Relaxed surfaces of Zn2BeP6 (Pna21)

Miller indices refer to the conventional cell with roughly a = 9.0 Å, b = 14.9 Å, c = 5.0 Å. A slab's termination, or an adsorbate's site, needn't be the most stable one. Unless it was free, the lattice is the bulk crystal's, which may come from another functional.

A (100) slab (4 Be, 24 P and 8 Zn atoms), relaxed in r2SCAN:
36
Lattice="4.9383 0 0 0 15.0063 0 0 0 21.1661" pbc="T T F"
P 0.516 10.398 6.811
P 0.579 5.075 6.969
P 0.472 0.437 7.099
Zn 3.956 6.8 7.248
Zn 3.875 12.024 7.325
Be 3.929 1.886 7.64
P 4.45 8.916 8.049
P 1.99 6.155 8.317
P 1.879 11.343 8.312
P 2.067 1.246 8.45
P 4.496 3.773 8.387
P 4.592 13.92 8.428
P 2.842 9.708 9.374
Zn 1.154 8.016 9.513
Be 1.243 13.028 9.625
P 2.839 14.604 9.636
P 2.934 4.725 9.657
Zn 1.29 3.011 9.813
Zn 3.759 10.515 11.353
Be 3.712 5.525 11.541
P 0.37 7.101 11.53
P 0.465 12.228 11.509
Zn 3.623 0.513 11.653
P 0.372 2.205 11.792
P 2.123 6.417 12.738
P 4.536 8.749 12.717
P 2.027 11.276 12.779
P 4.459 13.658 12.849
P 4.348 3.84 12.854
P 1.981 1.413 13.117
Be 1.46 9.389 13.526
Zn 1.406 4.521 13.841
Zn 1.487 14.303 13.918
P 2.941 7.94 14.067
P 3.049 12.578 14.197
P 2.985 2.895 14.355

A (100) slab with CO added as an adsorbate (8 Be, 1 C, 1 O, 48 P and 16 Zn atoms), relaxed in r2SCAN with the first 36 atoms held:
74
Lattice="9.8767 0 0 0 15.0063 0 0 0 21.1661" pbc="T T F"
P 0.516 10.398 5.561
P 5.454 10.398 5.561
P 0.579 5.075 5.719
P 5.518 5.075 5.719
P 0.472 0.437 5.849
P 5.41 0.437 5.849
Zn 3.956 6.8 5.998
Zn 8.895 6.8 5.998
Zn 3.875 12.024 6.075
Zn 8.813 12.024 6.075
Be 3.929 1.886 6.39
Be 8.868 1.886 6.39
P 4.45 8.916 6.799
P 9.388 8.916 6.799
P 4.496 3.773 7.137
P 9.435 3.773 7.137
P 1.99 6.155 7.067
P 6.928 6.155 7.067
P 1.879 11.343 7.062
P 6.818 11.343 7.062
P 2.067 1.246 7.2
P 7.005 1.246 7.2
P 4.592 13.92 7.178
P 9.531 13.92 7.178
P 2.842 9.708 8.124
P 7.78 9.708 8.124
Zn 1.154 8.016 8.263
Zn 6.092 8.016 8.263
P 2.934 4.725 8.407
P 7.872 4.725 8.407
Be 1.243 13.028 8.375
Be 6.181 13.028 8.375
P 2.839 14.604 8.386
P 7.777 14.604 8.386
Zn 1.29 3.011 8.563
Zn 6.228 3.011 8.563
Zn 3.762 10.516 10.097
Zn 8.697 10.511 10.108
Be 3.707 5.524 10.291
Be 8.651 5.538 10.288
P 0.373 7.112 10.284
P 5.297 7.102 10.275
P 0.469 12.218 10.263
P 5.403 12.229 10.258
Zn 3.621 0.514 10.402
Zn 8.562 0.514 10.401
P 0.369 2.21 10.54
P 5.309 2.205 10.541
P 2.115 6.424 11.481
P 7.053 6.419 11.48
P 4.526 8.757 11.456
P 9.49 8.76 11.488
P 2.039 11.252 11.522
P 6.961 11.278 11.53
P 4.347 3.84 11.603
P 9.285 3.846 11.602
P 4.455 13.659 11.601
P 9.4 13.655 11.595
P 1.977 1.418 11.864
P 6.919 1.415 11.866
Be 6.387 9.391 12.267
Be 1.363 9.465 12.544
Zn 1.406 4.526 12.586
Zn 6.342 4.524 12.586
Zn 1.484 14.31 12.665
Zn 6.421 14.307 12.668
P 2.945 7.935 12.804
P 7.868 7.944 12.803
P 3.038 12.582 12.94
P 7.986 12.582 12.943
P 2.982 2.897 13.103
P 7.922 2.899 13.102
C 0.853 9.931 14.134
O 0.55 10.215 15.184

A (100) slab with CO added as an adsorbate (8 Be, 1 C, 1 O, 48 P and 16 Zn atoms), relaxed in r2SCAN with the first 36 atoms held:
74
Lattice="9.8767 0 0 0 15.0063 0 0 0 21.1661" pbc="T T F"
P 0.516 10.398 5.561
P 5.454 10.398 5.561
P 0.579 5.075 5.719
P 5.518 5.075 5.719
P 0.472 0.437 5.849
P 5.41 0.437 5.849
Zn 3.956 6.8 5.998
Zn 8.895 6.8 5.998
Zn 3.875 12.024 6.075
Zn 8.813 12.024 6.075
Be 3.929 1.886 6.39
Be 8.868 1.886 6.39
P 4.45 8.916 6.799
P 9.388 8.916 6.799
P 4.496 3.773 7.137
P 9.435 3.773 7.137
P 1.99 6.155 7.067
P 6.928 6.155 7.067
P 1.879 11.343 7.062
P 6.818 11.343 7.062
P 2.067 1.246 7.2
P 7.005 1.246 7.2
P 4.592 13.92 7.178
P 9.531 13.92 7.178
P 2.842 9.708 8.124
P 7.78 9.708 8.124
Zn 1.154 8.016 8.263
Zn 6.092 8.016 8.263
P 2.934 4.725 8.407
P 7.872 4.725 8.407
Be 1.243 13.028 8.375
Be 6.181 13.028 8.375
P 2.839 14.604 8.386
P 7.777 14.604 8.386
Zn 1.29 3.011 8.563
Zn 6.228 3.011 8.563
Zn 3.755 10.514 10.107
Zn 8.696 10.513 10.105
Be 3.712 5.525 10.287
Be 8.655 5.525 10.288
P 0.375 7.091 10.28
P 5.306 7.103 10.277
P 0.464 12.228 10.259
P 5.402 12.226 10.26
Zn 3.618 0.518 10.405
Zn 8.562 0.523 10.397
P 0.373 2.21 10.536
P 5.303 2.213 10.544
P 2.117 6.378 11.498
P 7.061 6.416 11.48
P 4.533 8.746 11.47
P 9.479 8.743 11.461
P 2.025 11.28 11.535
P 6.966 11.276 11.534
P 4.339 3.856 11.593
P 9.321 3.854 11.611
P 4.458 13.66 11.597
P 9.396 13.663 11.594
P 1.968 1.431 11.86
P 6.917 1.42 11.863
Be 1.462 9.386 12.273
Be 6.397 9.387 12.28
Zn 6.339 4.519 12.578
Zn 1.486 14.317 12.661
Zn 6.426 14.309 12.663
Zn 1.304 4.619 12.816
P 2.935 7.927 12.808
P 7.883 7.935 12.811
P 3.045 12.589 12.949
P 7.988 12.585 12.947
P 2.948 2.939 13.073
P 7.93 2.904 13.09
C 0.704 5.383 14.621
O 0.44 5.798 15.634

A (100) slab (8 Be, 48 P and 16 Zn atoms), relaxed in HSE06+D4 with the first 36 atoms held:
72
Lattice="9.8767 0 0 0 15.0063 0 0 0 21.1661" pbc="T T F"
P 0.516 10.398 5.561
P 5.454 10.398 5.561
P 0.579 5.075 5.719
P 5.518 5.075 5.719
P 0.472 0.437 5.849
P 5.41 0.437 5.849
Zn 3.956 6.8 5.998
Zn 8.895 6.8 5.998
Zn 3.875 12.024 6.075
Zn 8.813 12.024 6.075
Be 3.929 1.886 6.39
Be 8.868 1.886 6.39
P 4.45 8.916 6.799
P 9.388 8.916 6.799
P 4.496 3.773 7.137
P 9.435 3.773 7.137
P 1.99 6.155 7.067
P 6.928 6.155 7.067
P 1.879 11.343 7.062
P 6.818 11.343 7.062
P 2.067 1.246 7.2
P 7.005 1.246 7.2
P 4.592 13.92 7.178
P 9.531 13.92 7.178
P 2.842 9.708 8.124
P 7.78 9.708 8.124
Zn 1.154 8.016 8.263
Zn 6.092 8.016 8.263
P 2.934 4.725 8.407
P 7.872 4.725 8.407
Be 1.243 13.028 8.375
Be 6.181 13.028 8.375
P 2.839 14.604 8.386
P 7.777 14.604 8.386
Zn 1.29 3.011 8.563
Zn 6.228 3.011 8.563
Zn 3.773 10.522 10.081
Zn 8.711 10.522 10.081
P 0.476 12.232 10.234
P 5.414 12.232 10.234
Be 3.715 5.523 10.264
Be 8.653 5.523 10.264
P 0.361 7.08 10.258
P 5.299 7.08 10.258
Zn 3.625 0.521 10.386
Zn 8.564 0.521 10.386
P 0.367 2.211 10.532
P 5.305 2.211 10.532
P 2.126 6.419 11.433
P 7.064 6.419 11.433
P 4.54 8.735 11.427
P 9.478 8.735 11.427
P 2.024 11.28 11.492
P 6.962 11.28 11.492
P 4.337 3.846 11.572
P 9.275 3.846 11.572
P 4.459 13.65 11.567
P 9.398 13.65 11.567
P 1.972 1.431 11.838
P 6.911 1.431 11.838
Be 1.459 9.388 12.223
Be 6.397 9.388 12.223
Zn 1.396 4.534 12.572
Zn 6.334 4.534 12.572
Zn 1.485 14.309 12.653
Zn 6.423 14.309 12.653
P 2.936 7.944 12.757
P 7.874 7.944 12.757
P 3.055 12.572 12.904
P 7.993 12.572 12.904
P 2.988 2.902 13.067
P 7.926 2.902 13.067

A (100) slab with CO added as an adsorbate (8 Be, 1 C, 1 O, 48 P and 16 Zn atoms), relaxed in HSE06+D4 with the first 36 atoms held:
74
Lattice="9.8767 0 0 0 15.0063 0 0 0 21.1661" pbc="T T F"
P 0.516 10.398 5.561
P 5.454 10.398 5.561
P 0.579 5.075 5.719
P 5.518 5.075 5.719
P 0.472 0.437 5.849
P 5.41 0.437 5.849
Zn 3.956 6.8 5.998
Zn 8.895 6.8 5.998
Zn 3.875 12.024 6.075
Zn 8.813 12.024 6.075
Be 3.929 1.886 6.39
Be 8.868 1.886 6.39
P 4.45 8.916 6.799
P 9.388 8.916 6.799
P 4.496 3.773 7.137
P 9.435 3.773 7.137
P 1.99 6.155 7.067
P 6.928 6.155 7.067
P 1.879 11.343 7.062
P 6.818 11.343 7.062
P 2.067 1.246 7.2
P 7.005 1.246 7.2
P 4.592 13.92 7.178
P 9.531 13.92 7.178
P 2.842 9.708 8.124
P 7.78 9.708 8.124
Zn 1.154 8.016 8.263
Zn 6.092 8.016 8.263
P 2.934 4.725 8.407
P 7.872 4.725 8.407
Be 1.243 13.028 8.375
Be 6.181 13.028 8.375
P 2.839 14.604 8.386
P 7.777 14.604 8.386
Zn 1.29 3.011 8.563
Zn 6.228 3.011 8.563
Zn 3.78 10.526 10.07
Zn 8.715 10.521 10.08
P 0.481 12.224 10.235
P 5.416 12.234 10.232
Be 3.711 5.525 10.262
Be 8.654 5.536 10.259
P 0.364 7.093 10.261
P 5.29 7.084 10.253
Zn 3.624 0.523 10.383
Zn 8.565 0.523 10.382
P 0.363 2.216 10.529
P 5.304 2.211 10.53
P 2.12 6.429 11.424
P 7.058 6.424 11.423
P 4.53 8.746 11.417
P 9.495 8.749 11.443
P 2.039 11.256 11.477
P 6.961 11.281 11.489
P 4.333 3.845 11.566
P 9.271 3.851 11.566
P 4.456 13.65 11.566
P 9.4 13.646 11.56
P 1.969 1.435 11.832
P 6.911 1.432 11.835
Be 6.387 9.392 12.213
Be 1.366 9.462 12.472
Zn 1.396 4.54 12.556
Zn 6.332 4.538 12.557
Zn 1.483 14.314 12.641
Zn 6.423 14.311 12.646
P 2.934 7.947 12.742
P 7.866 7.953 12.74
P 3.044 12.574 12.892
P 7.995 12.572 12.897
P 2.984 2.906 13.062
P 7.923 2.908 13.062
C 0.843 9.948 14.057
O 0.526 10.252 15.089
